Relaxed structures: ZnN6

Biaxial strain was applied to ZnN6 in the (001) plane. Positive strain is tensile. The atoms and the rest of the lattice relaxed, so that the only stress is the imposed one.

ZnN6 (C2), relaxed in HSE06 (VASP):
{"group": "C2", "cell": {"a": 11.168, "b": 5.748, "c": 7.23, "beta": 115.98}, "sites": [["N", "2a", 0, 0.4469, 0], ["N", "2a", 0, 0.644, 0], ["N", "2a", 0, 0.8565, 0], ["N", "2b", 0, 0.165, 0.5], ["N", "4c", 0.0816, 0.173, 0.6694], ["N", "4c", 0.1648, 0.6605, 0.5096], ["N", "4c", 0.1942, 0.6792, 0.6804], ["N", "4c", 0.2237, 0.7034, 0.8626], ["Zn", "4c", 0.142, 0.9939, 0.9303]]}

ZnN6 (C2), relaxed in PBEsol (VASP):
{"group": "C2", "cell": {"a": 11.057, "b": 5.543, "c": 7.053, "beta": 114.92}, "sites": [["N", "2a", 0, 0.4217, 0], ["N", "2a", 0, 0.6287, 0], ["N", "2a", 0, 0.8496, 0], ["N", "2b", 0, 0.1733, 0.5], ["N", "4c", 0.0844, 0.183, 0.6711], ["N", "4c", 0.1613, 0.6625, 0.4942], ["N", "4c", 0.1927, 0.6801, 0.671], ["N", "4c", 0.2233, 0.7044, 0.8579], ["Zn", "4c", 0.1409, 0.9997, 0.9318]]}

ZnN6 (C2), -1% biaxial strain in the (001) plane, relaxed in HSE06 (VASP):
{"group": "C2", "cell": {"a": 11.044, "b": 5.692, "c": 7.293, "beta": 116.29}, "sites": [["N", "2a", 0, 0.4409, 0], ["N", "2a", 0, 0.64, 0], ["N", "2a", 0, 0.8543, 0], ["N", "2b", 0, 0.1684, 0.5], ["N", "4c", 0.0805, 0.1767, 0.6701], ["N", "4c", 0.1669, 0.6604, 0.512], ["N", "4c", 0.195, 0.679, 0.6811], ["N", "4c", 0.223, 0.703, 0.8613], ["Zn", "4c", 0.1411, 0.9954, 0.9284]]}

ZnN6 (C2), -1% biaxial strain in the (001) plane, relaxed in PBEsol (VASP):
{"group": "C2", "cell": {"a": 10.939, "b": 5.488, "c": 7.124, "beta": 115.28}, "sites": [["N", "2a", 0, 0.4146, 0], ["N", "2a", 0, 0.6237, 0], ["N", "2a", 0, 0.8465, 0], ["N", "2b", 0, 0.1762, 0.5], ["N", "4c", 0.0833, 0.1863, 0.6719], ["N", "4c", 0.1632, 0.6636, 0.497], ["N", "4c", 0.1934, 0.6805, 0.6721], ["N", "4c", 0.2226, 0.704, 0.8569], ["Zn", "4c", 0.1398, 0.0014, 0.9301]]}

ZnN6 (C2), -1% biaxial strain in the (001) plane, relaxed in r2SCAN (VASP):
{"group": "C2", "cell": {"a": 10.817, "b": 5.555, "c": 7.217, "beta": 117.59}, "sites": [["N", "2a", 0, 0.4193, 0], ["N", "2a", 0, 0.625, 0], ["N", "2a", 0, 0.845, 0], ["N", "2b", 0, 0.1788, 0.5], ["N", "4c", 0.0853, 0.1886, 0.6753], ["N", "4c", 0.1575, 0.6681, 0.4936], ["N", "4c", 0.1881, 0.6812, 0.6679], ["N", "4c", 0.2177, 0.6995, 0.8522], ["Zn", "4c", 0.1404, 0.9947, 0.9301]]}

ZnN6 (C2), -2% biaxial strain in the (001) plane, relaxed in HSE06 (VASP):
{"group": "C2", "cell": {"a": 10.935, "b": 5.634, "c": 7.371, "beta": 116.61}, "sites": [["N", "2a", 0, 0.4351, 0], ["N", "2a", 0, 0.6362, 0], ["N", "2a", 0, 0.8525, 0], ["N", "2b", 0, 0.1708, 0.5], ["N", "4c", 0.079, 0.1795, 0.6704], ["N", "4c", 0.1696, 0.6607, 0.5162], ["N", "4c", 0.1962, 0.6789, 0.6831], ["N", "4c", 0.2224, 0.7026, 0.8609], ["Zn", "4c", 0.1399, 0.9974, 0.9263]]}

ZnN6 (C2), -2% biaxial strain in the (001) plane, relaxed in PBEsol (VASP):
{"group": "C2", "cell": {"a": 10.828, "b": 5.433, "c": 7.211, "beta": 115.66}, "sites": [["N", "2a", 0, 0.4078, 0], ["N", "2a", 0, 0.6191, 0], ["N", "2a", 0, 0.8439, 0], ["N", "2b", 0, 0.1785, 0.5], ["N", "4c", 0.0817, 0.189, 0.6724], ["N", "4c", 0.1662, 0.6647, 0.5018], ["N", "4c", 0.1947, 0.6808, 0.6745], ["N", "4c", 0.2217, 0.7035, 0.8566], ["Zn", "4c", 0.1384, 0.0036, 0.928]]}

ZnN6 (C2), -2% biaxial strain in the (001) plane, relaxed in r2SCAN (VASP):
{"group": "C2", "cell": {"a": 10.711, "b": 5.499, "c": 7.288, "beta": 117.8}, "sites": [["N", "2a", 0, 0.4133, 0], ["N", "2a", 0, 0.6212, 0], ["N", "2a", 0, 0.8431, 0], ["N", "2b", 0, 0.181, 0.5], ["N", "4c", 0.0841, 0.1913, 0.6752], ["N", "4c", 0.1607, 0.6687, 0.498], ["N", "4c", 0.1897, 0.6811, 0.6701], ["N", "4c", 0.2171, 0.6988, 0.8518], ["Zn", "4c", 0.1391, 0.997, 0.9275]]}

ZnN6 (C2), -3% biaxial strain in the (001) plane, relaxed in HSE06 (VASP):
{"group": "C2", "cell": {"a": 10.827, "b": 5.577, "c": 7.477, "beta": 117.09}, "sites": [["N", "2a", 0, 0.4297, 0], ["N", "2a", 0, 0.6329, 0], ["N", "2a", 0, 0.8512, 0], ["N", "2b", 0, 0.173, 0.5], ["N", "4c", 0.0766, 0.1821, 0.6705], ["N", "4c", 0.1739, 0.6608, 0.5228], ["N", "4c", 0.1981, 0.6787, 0.6867], ["N", "4c", 0.2215, 0.7019, 0.8611], ["Zn", "4c", 0.1382, 0.9995, 0.9235]]}

ZnN6 (C2), -3% biaxial strain in the (001) plane, relaxed in PBEsol (VASP):
{"group": "C2", "cell": {"a": 10.717, "b": 5.377, "c": 7.285, "beta": 115.86}, "sites": [["N", "2a", 0, 0.4011, 0], ["N", "2a", 0, 0.6147, 0], ["N", "2a", 0, 0.8413, 0], ["N", "2b", 0, 0.1804, 0.5], ["N", "4c", 0.08, 0.1915, 0.6725], ["N", "4c", 0.1689, 0.6655, 0.5061], ["N", "4c", 0.1958, 0.681, 0.6766], ["N", "4c", 0.2209, 0.7031, 0.8562], ["Zn", "4c", 0.1371, 0.0064, 0.9261]]}

ZnN6 (C2), -3% biaxial strain in the (001) plane, relaxed in r2SCAN (VASP):
{"group": "C2", "cell": {"a": 10.606, "b": 5.443, "c": 7.371, "beta": 118.17}, "sites": [["N", "2a", 0, 0.4067, 0], ["N", "2a", 0, 0.6168, 0], ["N", "2a", 0, 0.8406, 0], ["N", "2b", 0, 0.1826, 0.5], ["N", "4c", 0.0824, 0.1934, 0.6753], ["N", "4c", 0.164, 0.6703, 0.503], ["N", "4c", 0.1909, 0.6817, 0.6727], ["N", "4c", 0.2159, 0.6981, 0.8514], ["Zn", "4c", 0.1375, 0.9995, 0.9255]]}

ZnN6 (C2), -3% biaxial strain in the (001) plane, other dimensions held, relaxed in HSE06 (VASP):
{"group": "C2", "cell": {"a": 10.827, "b": 5.577, "c": 7.202, "beta": 115.45}, "sites": [["N", "2a", 0, 0.4267, 0], ["N", "2a", 0, 0.6299, 0], ["N", "2a", 0, 0.848, 0], ["N", "2b", 0, 0.1764, 0.5], ["N", "4c", 0.0817, 0.1851, 0.6701], ["N", "4c", 0.1681, 0.6605, 0.5043], ["N", "4c", 0.1957, 0.6787, 0.6746], ["N", "4c", 0.2227, 0.7027, 0.8557], ["Zn", "4c", 0.1412, 0.9988, 0.928]]}

ZnN6 (C2), -3% biaxial strain in the (001) plane, other dimensions held, relaxed in PBEsol (VASP):
{"group": "C2", "cell": {"a": 10.725, "b": 5.377, "c": 7.016, "beta": 114.26}, "sites": [["N", "2a", 0, 0.3985, 0], ["N", "2a", 0, 0.612, 0], ["N", "2a", 0, 0.8385, 0], ["N", "2b", 0, 0.1834, 0.5], ["N", "4c", 0.0853, 0.1938, 0.6711], ["N", "4c", 0.1647, 0.6653, 0.488], ["N", "4c", 0.1945, 0.6813, 0.6647], ["N", "4c", 0.2224, 0.7042, 0.8508], ["Zn", "4c", 0.14, 0.0056, 0.9302]]}

ZnN6 (C2), -3% biaxial strain in the (001) plane, other dimensions held, relaxed in r2SCAN (VASP):
{"group": "C2", "cell": {"a": 10.603, "b": 5.443, "c": 7.128, "beta": 116.75}, "sites": [["N", "2a", 0, 0.404, 0], ["N", "2a", 0, 0.614, 0], ["N", "2a", 0, 0.8377, 0], ["N", "2b", 0, 0.1856, 0.5], ["N", "4c", 0.0867, 0.1958, 0.6749], ["N", "4c", 0.1597, 0.6694, 0.4865], ["N", "4c", 0.1895, 0.6819, 0.6619], ["N", "4c", 0.2175, 0.6998, 0.8468], ["Zn", "4c", 0.1402, 0.9987, 0.9296]]}
